Relaxed crystal structures

Ti6N (P-31c), relaxed in r2SCAN:
{"group": "P-31c", "cell": {"a": 5.113, "c": 9.5}, "sites": [["Ti", "12i", 0.3324, -0.0076, 0.1205], ["N", "2c", "1/3", "2/3", 0.25]]}

Ti8N (P-3m1), relaxed in PBE:
{"group": "P-3m1", "cell": {"a": 2.956, "c": 18.772}, "sites": [["N", "1a", 0, 0, 0], ["Ti", "2d", "1/3", "2/3", 0.0638], ["Ti", "2d", "2/3", "1/3", 0.1914], ["Ti", "2d", "1/3", "2/3", 0.3149], ["Ti", "2d", "2/3", "1/3", 0.4383]]}

Ti8N (P-3m1), relaxed in PBE:
{"group": "P-3m1", "cell": {"a": 5.904, "c": 4.749}, "sites": [["N", "1a", 0, 0, 0], ["Ti", "6i", 0.1654, 0.3308, 0.2518], ["Ti", "2d", "2/3", "1/3", 0.2686]]}

Ti9N (P63/mmc), relaxed in r2SCAN:
{"group": "P6_3/mmc", "cell": {"a": 2.949, "c": 42.052}, "sites": [["N", "2a", 0, 0, 0], ["Ti", "4f", "1/3", "2/3", 0.0285], ["Ti", "4f", "2/3", "1/3", 0.0851], ["Ti", "4f", "1/3", "2/3", 0.1401], ["Ti", "4f", "2/3", "1/3", 0.1951], ["Ti", "2c", "1/3", "2/3", 0.25]]}

Ti9N (C2/m), relaxed in PBE:
{"group": "C2/m", "cell": {"a": 5.107, "b": 8.84, "c": 7.318, "beta": 103.39}, "sites": [["N", "2a", 0, 0, 0], ["Ti", "4i", 0.7304, 0, 0.1729], ["Ti", "8j", 0.2209, 0.1634, 0.173], ["Ti", "2d", 0, 0.5, 0.5], ["Ti", "4h", 0, 0.166, 0.5]]}

Ti9N (C2/m), relaxed in r2SCAN:
{"group": "C2/m", "cell": {"a": 7.315, "b": 8.118, "c": 5.327, "beta": 95.95}, "sites": [["N", "2a", 0, 0, 0], ["Ti", "4i", 0.1584, 0, 0.6905], ["Ti", "2b", 0, 0.5, 0], ["Ti", "8j", 0.1688, 0.1737, 0.1731], ["Ti", "4h", 0, 0.3339, 0.5]]}

Ti9N (P-31m), relaxed in r2SCAN:
{"group": "P-31m", "cell": {"a": 5.125, "c": 13.999}, "sites": [["N", "2c", "1/3", "2/3", 0], ["Ti", "6k", 0.3435, 0, 0.0865], ["Ti", "6k", 0.6667, 0, 0.2524], ["Ti", "6k", 0.3332, 0, 0.4186]]}

Ti15N2 (P-1), relaxed in r2SCAN:
{"group": "P-1", "cell": {"a": 5.1, "b": 5.099, "c": 11.979, "alpha": 85.95, "beta": 98.14, "gamma": 119.91}, "sites": [["Ti", "1a", 0, 0, 0], ["Ti", "2i", 0.3346, 0.6658, 0.0001], ["Ti", "2i", 0.7311, 0.9924, 0.1958], ["Ti", "2i", 0.0582, 0.6657, 0.1958], ["Ti", "2i", 0.405, 0.3391, 0.1963], ["Ti", "2i", 0.1275, 0.992, 0.4033], ["Ti", "2i", 0.4758, 0.6679, 0.4038], ["Ti", "2i", 0.8001, 0.3395, 0.4036], ["N", "2i", 0.7663, 0.6662, 0.2992]]}

Ti3N (P6322), relaxed in PBE:
{"group": "P6_322", "cell": {"a": 5.147, "c": 4.846}, "sites": [["Ti", "6g", 0.3464, 0, 0], ["N", "2c", "1/3", "2/3", 0.25]]}

Ti4N (C2/m), relaxed in r2SCAN:
{"group": "I2/m", "cell": {"a": 5.128, "b": 2.979, "c": 9.484, "beta": 90.41}, "sites": [["N", "2a", 0, 0, 0], ["Ti", "4i", 0.3265, 0, 0.1313], ["Ti", "4i", 0.3398, 0, 0.6249]]}

Ti9N (P6322), relaxed in r2SCAN:
{"group": "P6_322", "cell": {"a": 5.107, "c": 14.127}, "sites": [["Ti", "6g", 0.3322, 0, 0], ["Ti", "12i", 0.6602, 0.9938, 0.1638], ["N", "2c", "1/3", "2/3", 0.25]]}

Ti9N (P-3m1), relaxed in r2SCAN:
{"group": "P-3m1", "cell": {"a": 2.952, "c": 41.997}, "sites": [["N", "2c", 0, 0, 0.0569], ["Ti", "2d", "1/3", "2/3", 0.0288], ["Ti", "2d", "2/3", "1/3", 0.0857], ["Ti", "2d", "1/3", "2/3", 0.1423], ["Ti", "2d", "2/3", "1/3", 0.1974], ["Ti", "2d", "1/3", "2/3", 0.2523], ["Ti", "2d", "2/3", "1/3", 0.3074], ["Ti", "2d", "1/3", "2/3", 0.3624], ["Ti", "2d", "2/3", "1/3", 0.4174], ["Ti", "2d", "1/3", "2/3", 0.4725]]}

Ti9N (P63/mcm), relaxed in r2SCAN:
{"group": "P6_3/mcm", "cell": {"a": 5.111, "c": 14.104}, "sites": [["N", "2b", 0, 0, 0], ["Ti", "12k", 0.3273, 0, 0.086], ["Ti", "6g", 0.6652, 0, 0.25]]}

TiN (Fm-3m), relaxed in PBE:
{"group": "Fm-3m", "cell": {"a": 4.247}, "sites": [["Ti", "4a", 0, 0, 0], ["N", "4b", 0.5, 0.5, 0.5]]}
